Relaxed structures: F-43m YNiBi(110) on F-43m YPtSb(110)

3 cells of YNiBi(110) on 3 of YPtSb(110), with [1-1-2] along [1-1-2]; the film is strained by +2.1% and +2.1% in the plane and −1.4% along its normal. The learned potential PET-MAD placed the film on the substrate, for up to three pairs of terminations. DFT then relaxed up to 6 Å on each side of the interface, with the rest of the substrate held and the rest of the film rigid, and the same atoms of each slab alone.

The interface (30 Bi, 30 Ni, 30 Pt, 30 Sb and 60 Y atoms), relaxed in r2SCAN+rVV10:
180
Lattice="4.6425 6.5655 0 -9.285 6.5655 0 0 0 57.6" pbc="T T F"
Sb -6.965 6.561 6.908
Sb -2.322 6.561 6.908
Sb 2.32 6.561 6.908
Y -2.319 3.272 7.009
Y -6.962 9.838 7.009
Y -2.319 9.838 7.009
Pt -4.64 4.957 7.203
Pt 0.002 4.957 7.203
Pt -4.64 11.523 7.203
Y 0 0.022 9.332
Pt -2.324 1.679 9.313
Sb -0.001 3.266 9.338
Y -4.642 6.588 9.332
Y 0 6.588 9.332
Pt -6.966 8.244 9.313
Pt -2.324 8.244 9.313
Sb -4.643 9.832 9.338
Sb -0.001 9.832 9.338
Y -2.321 3.283 11.65
Y 2.321 3.283 11.65
Pt -4.643 4.924 11.65
Pt 0 4.924 11.65
Sb -6.964 6.566 11.65
Sb -2.321 6.566 11.65
Sb 2.321 6.565 11.65
Y -2.321 9.848 11.65
Pt -4.643 11.49 11.65
Y 0 0 13.971
Pt -2.321 1.641 13.971
Sb -4.643 3.283 13.971
Sb 0 3.283 13.971
Y -4.643 6.566 13.971
Y 0 6.566 13.971
Pt -6.964 8.207 13.971
Pt -2.321 8.207 13.971
Sb -4.643 9.848 13.971
Y -2.321 3.283 16.293
Y 2.321 3.283 16.293
Pt -4.643 4.924 16.293
Pt 0 4.924 16.293
Sb -6.964 6.566 16.293
Sb -2.321 6.566 16.293
Sb 2.321 6.565 16.293
Y -2.321 9.848 16.293
Pt -4.643 11.49 16.293
Y 0 0 18.614
Pt -2.321 1.641 18.614
Sb -4.643 3.283 18.614
Sb 0 3.283 18.614
Y -4.643 6.566 18.614
Y 0 6.566 18.614
Pt -6.964 8.207 18.614
Pt -2.321 8.207 18.614
Sb -4.643 9.848 18.614
Y -2.321 3.283 20.935
Y 2.321 3.283 20.935
Pt -4.643 4.924 20.935
Pt 0 4.924 20.935
Sb -6.964 6.566 20.935
Sb -2.321 6.566 20.935
Sb 2.321 6.565 20.935
Y -2.321 9.848 20.935
Pt -4.643 11.49 20.935
Y 0 0 23.257
Pt -2.321 1.641 23.257
Sb -4.643 3.283 23.257
Sb 0 3.283 23.257
Y -4.643 6.566 23.257
Y 0 6.566 23.257
Pt -6.964 8.207 23.257
Pt -2.321 8.207 23.257
Sb -4.643 9.848 23.257
Pt -4.655 4.907 25.51
Sb -6.934 6.567 25.531
Pt -4.619 11.496 25.486
Y -2.331 3.262 25.581
Pt -0.008 4.931 25.595
Sb -2.284 6.586 25.634
Sb 2.299 6.562 25.582
Y -2.345 9.811 25.649
Y -6.929 9.858 25.595
Y -9.18 6.57 27.734
Sb -0.027 3.177 27.791
Sb -4.604 3.341 27.826
Y -4.663 6.487 27.779
Pt -6.895 8.225 27.827
Pt 2.389 8.05 27.933
Y 0.025 6.521 28.056
Pt -2.334 8.169 28.061
Sb -4.66 9.914 28.124
Ni -4.788 4.691 30.145
Y -2.444 3.097 30.248
Bi -7.097 6.368 30.262
Ni -6.285 9.129 30.292
Ni 1.449 6.948 30.436
Bi 0.731 4.303 30.517
Y 3.705 5.269 30.523
Y -3.981 7.593 30.528
Bi -0.906 8.553 30.553
Ni -0.902 3.676 32.606
Bi -3.243 5.271 32.565
Bi 2.944 7.539 32.63
Y -7.855 8.551 32.577
Y -1.697 10.823 32.604
Y -0.17 6.41 32.706
Ni -2.487 8.072 32.695
Bi -4.779 9.7 32.682
Ni -4.016 12.427 32.687
Y -2.471 3.132 34.864
Bi 0.641 4.203 34.859
Ni -4.776 4.778 34.851
Y 3.708 5.334 34.876
Bi -7.099 6.414 34.879
Ni 1.421 6.975 34.891
Y -4.027 7.478 34.886
Bi -0.92 8.621 34.89
Ni -6.331 9.144 34.865
Y 1.395 2.034 37.109
Ni -0.91 3.683 37.109
Bi -3.228 5.321 37.107
Y -0.153 6.41 37.109
Bi 2.962 7.509 37.107
Ni -2.457 8.059 37.109
Bi -4.776 9.698 37.107
Y -1.7 10.787 37.109
Ni -4.005 12.437 37.109
Bi 0.641 4.227 39.349
Bi -7.097 6.415 39.349
Bi -0.907 8.604 39.349
Y -2.474 3.128 39.351
Ni -4.779 4.777 39.351
Y 3.716 5.316 39.351
Ni 1.412 6.965 39.351
Y -4.022 7.505 39.351
Ni -6.326 9.154 39.351
Y 1.395 2.034 41.592
Ni -0.91 3.683 41.592
Bi -3.228 5.321 41.591
Y -0.153 6.41 41.592
Bi 2.962 7.509 41.591
Ni -2.457 8.059 41.592
Bi -4.776 9.698 41.591
Y -1.7 10.787 41.592
Ni -4.005 12.437 41.592
Y -2.474 3.128 43.834
Bi 0.641 4.227 43.832
Ni -4.779 4.777 43.834
Y 3.716 5.316 43.834
Bi -7.097 6.415 43.832
Ni 1.412 6.965 43.834
Y -4.022 7.505 43.834
Bi -0.907 8.604 43.832
Ni -6.326 9.154 43.834
Y 1.395 2.034 46.076
Ni -0.91 3.683 46.076
Bi -3.228 5.321 46.074
Y -0.153 6.41 46.076
Bi 2.962 7.509 46.074
Ni -2.457 8.059 46.076
Bi -4.776 9.698 46.074
Y -1.7 10.787 46.076
Ni -4.005 12.437 46.076
Y -2.479 3.123 48.346
Bi 0.649 4.232 48.327
Y 3.711 5.311 48.346
Bi -7.089 6.42 48.327
Y -4.026 7.5 48.346
Bi -0.899 8.609 48.327
Ni -4.78 4.771 48.358
Ni 1.41 6.96 48.358
Ni -6.327 9.148 48.358
Ni -0.984 3.651 50.371
Ni -2.532 8.028 50.371
Ni -4.079 12.405 50.371
Y 1.367 2.023 50.517
Y -0.181 6.401 50.517
Y -1.728 10.777 50.517
Bi -3.195 5.331 50.692
Bi 2.995 7.519 50.692
Bi -4.743 9.708 50.692

The strained slab of F-43m YNiBi(110) alone (30 Bi, 30 Ni and 30 Y atoms), relaxed in r2SCAN+rVV10:
90
Lattice="4.6425 6.5655 0 -9.285 6.5655 0 0 0 33.6" pbc="T T F"
Bi 0.651 4.245 6.591
Bi -7.087 6.433 6.591
Bi -0.897 8.621 6.591
Y -2.491 3.135 6.81
Y 3.699 5.324 6.81
Y -4.038 7.513 6.81
Ni -4.792 4.782 6.946
Ni 1.398 6.971 6.946
Ni -6.339 9.159 6.946
Y 1.416 2.055 8.936
Y -0.132 6.432 8.936
Y -1.679 10.809 8.936
Ni -0.947 3.684 8.95
Bi -3.188 5.351 8.974
Bi 3.002 7.539 8.974
Ni -2.495 8.062 8.95
Bi -4.735 9.728 8.974
Ni -4.042 12.439 8.95
Y -2.464 3.146 11.205
Bi 0.649 4.246 11.191
Ni -4.751 4.801 11.212
Y 3.726 5.334 11.205
Bi -7.089 6.434 11.191
Ni 1.438 6.989 11.212
Y -4.012 7.523 11.205
Bi -0.899 8.623 11.191
Ni -6.299 9.178 11.212
Y 1.416 2.058 13.435
Ni -0.888 3.706 13.435
Bi -3.207 5.345 13.433
Y -0.132 6.434 13.435
Bi 2.983 7.533 13.433
Ni -2.436 8.084 13.435
Bi -4.754 9.722 13.433
Y -1.679 10.812 13.435
Ni -3.983 12.46 13.435
Y -2.453 3.152 15.676
Bi 0.662 4.251 15.675
Ni -4.757 4.801 15.676
Y 3.737 5.34 15.676
Bi -7.076 6.439 15.675
Ni 1.433 6.989 15.676
Y -4 7.529 15.676
Bi -0.886 8.628 15.675
Ni -6.305 9.178 15.676
Y 1.416 2.058 17.918
Ni -0.888 3.706 17.918
Bi -3.207 5.345 17.916
Y -0.132 6.434 17.918
Bi 2.983 7.533 17.916
Ni -2.436 8.084 17.918
Bi -4.754 9.722 17.916
Y -1.679 10.812 17.918
Ni -3.983 12.46 17.918
Y -2.453 3.152 20.16
Bi 0.662 4.251 20.158
Ni -4.757 4.801 20.16
Y 3.737 5.34 20.16
Bi -7.076 6.439 20.158
Ni 1.433 6.989 20.16
Y -4 7.529 20.16
Bi -0.886 8.628 20.158
Ni -6.305 9.178 20.16
Y 1.416 2.058 22.401
Ni -0.888 3.706 22.402
Bi -3.207 5.345 22.4
Y -0.132 6.434 22.401
Bi 2.983 7.533 22.4
Ni -2.436 8.084 22.402
Bi -4.754 9.722 22.4
Y -1.679 10.812 22.401
Ni -3.983 12.46 22.402
Y -2.457 3.147 24.672
Bi 0.67 4.256 24.653
Ni -4.758 4.795 24.684
Y 3.733 5.335 24.672
Bi -7.068 6.444 24.653
Ni 1.432 6.984 24.684
Y -4.005 7.524 24.672
Bi -0.878 8.633 24.653
Ni -6.306 9.172 24.684
Ni -0.963 3.675 26.697
Ni -2.51 8.052 26.697
Ni -4.058 12.429 26.697
Y 1.388 2.047 26.843
Y -0.16 6.425 26.843
Y -1.707 10.801 26.843
Bi -3.174 5.355 27.018
Bi 3.016 7.543 27.018
Bi -4.722 9.732 27.018
